Relaxed structures from a DFT study of a free-standing 0.85 nm diameter [111] nanowire of NiAl (Pm-3m); 24 atoms per repeat

They can include metastable forms, forms that only their symmetry keeps from distorting, and reference structures, such as a clean host or a free molecule. Many lattices were held, and may come from another functional.

A wire (12 Al and 12 Ni atoms), relaxed in PBEsol:
24
Lattice="4.9564 0 0 0 18.1 0 0 -9.05 15.6751" pbc="T F F"
Al 4.137 3.379 4.517
Al 0.819 5.671 4.517
Ni 1.694 3.433 4.669
Ni 3.263 5.617 4.669
Al 0.826 2.069 6.419
Al 4.131 6.981 6.419
Ni 3.304 2.257 6.528
Ni 0 4.525 6.542
Al 2.478 4.525 6.55
Ni 1.653 6.793 6.528
Al 2.471 1.076 8.505
Ni 4.915 1.235 8.475
Ni 1.653 3.403 8.485
Al 4.131 3.409 8.482
Al 0.826 5.641 8.482
Ni 3.304 5.647 8.485
Ni 0.042 7.815 8.475
Al 2.485 7.974 8.505
Ni 3.347 2.328 10.368
Ni 1.609 6.723 10.368
Al 0.834 2.223 10.49
Ni 0 4.525 10.456
Al 4.123 6.827 10.49
Al 2.478 4.525 10.674

A wire (12 Al and 12 Ni atoms), relaxed in r2SCAN:
24
Lattice="4.9564 0 0 0 18.1 0 0 -9.05 15.6751" pbc="T F F"
Al 4.137 3.381 4.529
Al 0.819 5.669 4.529
Ni 1.69 3.433 4.665
Ni 3.267 5.616 4.665
Al 0.823 2.079 6.425
Al 4.133 6.971 6.425
Ni 3.3 2.256 6.528
Ni 0 4.525 6.546
Al 2.478 4.525 6.544
Ni 1.657 6.793 6.527
Al 2.473 1.088 8.503
Ni 4.92 1.234 8.479
Ni 1.655 3.408 8.482
Al 4.132 3.406 8.483
Al 0.824 5.644 8.483
Ni 3.301 5.642 8.483
Ni 0.037 7.817 8.479
Al 2.483 7.962 8.503
Ni 3.349 2.324 10.369
Ni 1.607 6.725 10.37
Al 0.836 2.231 10.482
Ni 0 4.525 10.458
Al 4.12 6.819 10.482
Al 2.478 4.525 10.662
